Relaxed point defects in ZrPtGe (P-62m)

Each is one defect in a periodic cell, named by the atoms that it adds and removes. Nearby atoms may have rearranged, and its site needn't be the most stable one. Unless it was free, the lattice is the bulk crystal's, which may come from another functional.

One interstitial He atom (Ge6HePt6Zr6), relaxed in r2SCAN with the lattice free:
19
Lattice="-3.3244 -5.9147 0 -6.7259 0.0439 0 0 0 -7.9448" pbc="T T T"
He -5.105 -4.309 -5.958
Zr -8.667 -3.548 -5.958
Zr -5.305 -2.372 -5.958
Ge -6.724 -0.057 -5.958
Zr -2.784 -0.111 -5.958
Ge -3.282 -2.003 -3.969
Pt -7.508 -1.645 -3.965
Pt -4.996 -0.101 -3.951
Ge -6.687 -4.048 -3.943
Pt -4.106 -4.359 -3.757
Zr -8.636 -3.499 -1.985
Zr -5.289 -2.493 -1.985
Ge -6.715 -0.101 -1.985
Zr -2.76 -0.065 -1.985
Pt -4.106 -4.359 -0.214
Ge -6.687 -4.048 -0.027
Ge -3.282 -2.003 -0.002
Pt -7.508 -1.645 -0.005
Pt -4.996 -0.101 -0.019
